Relaxed structures: Im-3m Mo(110) on P3121 AlPO4(0001)

12 cells of Mo(110) on 4 of AlPO4(0001), with [1-10] along [01-10]; the film is strained by +3.6% and −4.9% in the plane and +1.0% along its normal. The learned potential PET-MAD placed the film on the substrate, for up to three pairs of terminations. DFT then relaxed up to 6 Å on each side of the interface, with the rest of the substrate held and the rest of the film rigid, and the same atoms of each slab alone.

The interface (Al24Mo72O96P24), relaxed in r2SCAN+rVV10:
216
Lattice="-7.3379 -4.2365 0 4.8919 -8.473 0 0 0 48" pbc="T T F"
O -2.361 -8.274 7.093
O -4.807 -4.038 7.093
O 2.926 -8.211 7.351
O 0.48 -3.975 7.351
O 1.184 -9.879 8.446
P -2.73 -8.74 8.417
Al 4.187 -7.574 8.435
O -1.262 -5.642 8.446
P -5.176 -4.503 8.417
Al 1.741 -3.338 8.435
O -3.511 -10.1 8.476
P 1.972 -8.652 8.507
O -5.957 -5.863 8.476
P -0.474 -4.415 8.507
O -1.421 -11.871 9.045
O -3.867 -7.634 9.045
O 1.276 -7.395 9.052
O -1.17 -3.158 9.052
O -1.676 -8.885 9.54
O -4.122 -4.649 9.54
O 3.298 -8.785 9.584
O 0.852 -4.549 9.584
Al -1.139 -10.412 10.227
Al -3.585 -6.176 10.227
Al 1.242 -6.166 10.271
Al -1.204 -1.93 10.271
O 0.343 -10.226 11.06
O -2.103 -5.99 11.06
O 2.772 -5.958 11.068
O 0.326 -1.721 11.068
O -2.251 -10.922 11.5
O -4.697 -6.685 11.5
O 0.216 -6.67 11.573
O -2.23 -2.434 11.573
P 3.709 -6.5 12.14
P 1.263 -2.264 12.14
P -1.178 -6.508 12.152
P -3.624 -2.271 12.152
O -1.656 -7.855 12.674
O 3.236 -7.855 12.674
O -4.102 -3.619 12.674
O 0.79 -3.619 12.674
O -3.6 -9.748 13.308
O 1.292 -9.748 13.308
O -6.046 -5.511 13.308
O -1.154 -5.511 13.308
Al -2.635 -8.473 13.977
Al 2.257 -8.473 13.977
Al -5.081 -4.237 13.977
Al -0.189 -4.237 13.977
O -1.154 -11.435 14.646
O -3.6 -7.198 14.646
O 1.292 -7.198 14.646
O -1.154 -2.962 14.646
O -1.656 -9.091 15.28
O 3.236 -9.091 15.28
O -4.102 -4.854 15.28
O 0.79 -4.854 15.28
P -1.127 -10.426 15.791
P -3.573 -6.189 15.791
P 1.319 -6.189 15.791
P -1.127 -1.952 15.791
O 0.293 -10.216 16.302
O -2.153 -5.979 16.302
O 2.739 -5.979 16.302
O 0.293 -1.743 16.302
O -1.988 -10.953 16.936
O -4.434 -6.717 16.936
O 0.458 -6.717 16.936
O -1.988 -2.48 16.936
Al -1.129 -6.518 17.605
Al 3.763 -6.518 17.605
Al -3.575 -2.282 17.605
Al 1.317 -2.282 17.605
O -1.75 -7.992 18.274
O 3.142 -7.992 18.274
O -4.196 -3.755 18.274
O 0.696 -3.755 18.274
O -3.529 -9.598 18.907
O 1.363 -9.598 18.907
O -5.975 -5.362 18.907
O -1.083 -5.362 18.907
P -2.638 -8.473 19.419
P 2.255 -8.473 19.419
P -5.083 -4.237 19.419
P -0.192 -4.237 19.419
O -1.083 -11.585 19.93
O -3.529 -7.348 19.93
O 1.363 -7.348 19.93
O -1.083 -3.112 19.93
O -1.75 -8.955 20.563
O 3.142 -8.955 20.563
O -4.196 -4.718 20.563
O 0.696 -4.718 20.563
Al -1.129 -10.428 21.233
Al -3.575 -6.191 21.233
Al 1.317 -6.191 21.233
Al -1.129 -1.955 21.233
O 0.458 -10.229 21.902
O -1.988 -5.993 21.902
O 2.904 -5.993 21.902
O 0.458 -1.756 21.902
O -2.153 -10.967 22.535
O -4.599 -6.73 22.535
O 0.293 -6.73 22.535
O -2.153 -2.494 22.535
P -3.567 -10.763 23.031
P -6.013 -6.468 23.066
P -1.127 -6.488 23.066
P -3.562 -2.208 23.081
O 3.29 -7.891 23.488
O 0.776 -3.529 23.643
O -1.725 -7.775 23.658
O -4.148 -3.464 23.727
O -6.01 -5.409 24.148
O -3.618 -9.746 24.159
O 1.411 -9.608 24.171
O -1.099 -5.448 24.18
Al -2.879 -8.357 24.839
Al 2.77 -8.759 24.877
Al 0.127 -4.474 24.942
Al -5.219 -4.1 24.956
O -1.746 -11.548 25.431
O -3.959 -7.221 25.605
O 1.484 -5.339 25.622
O -1.026 -1.341 25.724
O 2.414 -7.628 26.132
O -4.26 -4.832 26.248
O -2.042 -9.059 26.267
O -0.654 -3.711 26.283
O 0.044 -7.083 26.536
P -1.537 -10.527 26.56
O -0.012 -10.414 26.572
P 1.467 -6.522 26.585
P -3.845 -6.212 26.771
P -1.101 -2.372 26.851
O -2.366 -6.234 27.239
O -2.554 -2.494 27.346
Al -1.177 -7.557 27.71
O -2.184 -10.992 27.864
Al 0.973 -9.951 27.948
O -4.741 -6.58 27.964
O 1.962 -6.065 27.972
O -0.198 -2.021 28.041
Mo 3.611 -6.512 29.604
Mo -1.136 -11.026 29.855
Mo -0.05 -8.62 29.878
Mo 0.898 -6.07 29.859
Mo -1.674 -5.784 29.865
Mo -4.399 -5.414 29.868
Mo 2.067 -3.658 29.858
Mo -0.688 -3.235 29.917
Mo -3.27 -3.075 29.944
Mo 0.332 -0.861 29.869
Mo 2.548 -8.816 30.013
Mo -2.726 -8.251 30.01
Mo -1.94 -9.667 32.044
Mo 1.17 -2.248 32.05
Mo 0.766 -10.048 32.106
Mo 4.434 -7.882 32.075
Mo 1.766 -7.466 32.052
Mo -0.88 -7.174 32.104
Mo -3.562 -6.788 32.094
Mo 2.779 -5.09 32.066
Mo 0.129 -4.682 32.059
Mo -2.505 -4.385 32.068
Mo -5.189 -3.973 32.08
Mo -1.482 -1.868 32.095
Mo -1.114 -11.019 34.318
Mo 2.555 -8.891 34.321
Mo -0.049 -8.634 34.3
Mo -2.751 -8.197 34.318
Mo 3.624 -6.511 34.31
Mo 0.924 -6.069 34.322
Mo -1.672 -5.801 34.322
Mo -4.379 -5.364 34.312
Mo 1.992 -3.684 34.315
Mo -0.702 -3.255 34.309
Mo -3.303 -2.987 34.324
Mo 0.362 -0.866 34.324
Mo 0.744 -9.998 36.57
Mo -1.905 -9.645 36.57
Mo 4.413 -7.88 36.57
Mo 1.764 -7.527 36.57
Mo -0.886 -7.174 36.57
Mo -3.536 -6.821 36.57
Mo 2.783 -5.056 36.57
Mo 0.133 -4.703 36.57
Mo -2.517 -4.35 36.57
Mo -5.167 -3.997 36.57
Mo 1.152 -2.231 36.57
Mo -1.498 -1.878 36.57
Mo -1.086 -11.06 38.808
Mo 2.583 -8.941 38.808
Mo -0.067 -8.588 38.808
Mo -2.717 -8.235 38.808
Mo 3.602 -6.47 38.808
Mo 0.952 -6.117 38.808
Mo -1.698 -5.764 38.808
Mo -4.348 -5.411 38.808
Mo 1.971 -3.646 38.808
Mo -0.679 -3.293 38.808
Mo -3.329 -2.94 38.808
Mo 0.34 -0.821 38.808
Mo 0.745 -9.997 40.977
Mo -1.905 -9.644 40.977
Mo 4.414 -7.879 40.977
Mo 1.764 -7.526 40.977
Mo -0.886 -7.173 40.977
Mo -3.535 -6.82 40.977
Mo 2.783 -5.055 40.977
Mo 0.134 -4.702 40.977
Mo -2.516 -4.349 40.977
Mo -5.166 -3.996 40.977
Mo 1.153 -2.23 40.977
Mo -1.497 -1.877 40.977

The strained slab of Im-3m Mo(110) alone (Mo72), relaxed in r2SCAN+rVV10:
72
Lattice="-7.3379 -4.2365 0 4.8919 -8.473 0 0 0 25.6" pbc="T T F"
Mo -1.041 -11.081 7.263
Mo 2.628 -8.959 7.262
Mo -0.023 -8.609 7.263
Mo -2.671 -8.254 7.263
Mo 3.645 -6.492 7.262
Mo 0.999 -6.136 7.263
Mo -1.657 -5.784 7.262
Mo -4.302 -5.43 7.262
Mo 2.014 -3.666 7.263
Mo -0.633 -3.309 7.263
Mo -3.285 -2.96 7.262
Mo 0.382 -0.842 7.262
Mo 0.768 -9.978 9.424
Mo -1.882 -9.625 9.424
Mo 4.438 -7.863 9.425
Mo 1.788 -7.508 9.425
Mo -0.863 -7.154 9.424
Mo -3.512 -6.802 9.425
Mo 2.808 -5.038 9.425
Mo 0.158 -4.685 9.424
Mo -2.493 -4.33 9.424
Mo -5.143 -3.977 9.424
Mo 1.177 -2.214 9.424
Mo -1.473 -1.86 9.425
Mo -1.065 -11.041 11.662
Mo 2.605 -8.924 11.662
Mo -0.044 -8.572 11.662
Mo -2.696 -8.217 11.662
Mo 3.624 -6.453 11.662
Mo 0.975 -6.101 11.662
Mo -1.675 -5.747 11.661
Mo -4.326 -5.392 11.661
Mo 1.994 -3.628 11.662
Mo -0.657 -3.276 11.662
Mo -3.305 -2.924 11.662
Mo 0.363 -0.804 11.662
Mo 0.773 -9.989 13.919
Mo -1.877 -9.636 13.919
Mo 4.442 -7.871 13.919
Mo 1.792 -7.517 13.919
Mo -0.857 -7.164 13.919
Mo -3.507 -6.811 13.919
Mo 2.812 -5.046 13.919
Mo 0.162 -4.693 13.919
Mo -2.488 -4.34 13.919
Mo -5.138 -3.987 13.919
Mo 1.181 -2.222 13.919
Mo -1.469 -1.869 13.919
Mo -1.058 -11.05 16.158
Mo 2.611 -8.932 16.158
Mo -0.039 -8.579 16.158
Mo -2.688 -8.226 16.158
Mo 3.63 -6.46 16.158
Mo 0.981 -6.107 16.158
Mo -1.669 -5.754 16.158
Mo -4.319 -5.401 16.158
Mo 2 -3.636 16.158
Mo -0.65 -3.283 16.158
Mo -3.3 -2.93 16.158
Mo 0.369 -0.812 16.158
Mo 0.774 -9.988 18.326
Mo -1.876 -9.635 18.326
Mo 4.443 -7.87 18.326
Mo 1.793 -7.517 18.326
Mo -0.857 -7.163 18.326
Mo -3.507 -6.81 18.326
Mo 2.812 -5.045 18.326
Mo 0.162 -4.692 18.326
Mo -2.488 -4.339 18.326
Mo -5.137 -3.986 18.326
Mo 1.181 -2.221 18.326
Mo -1.468 -1.868 18.326
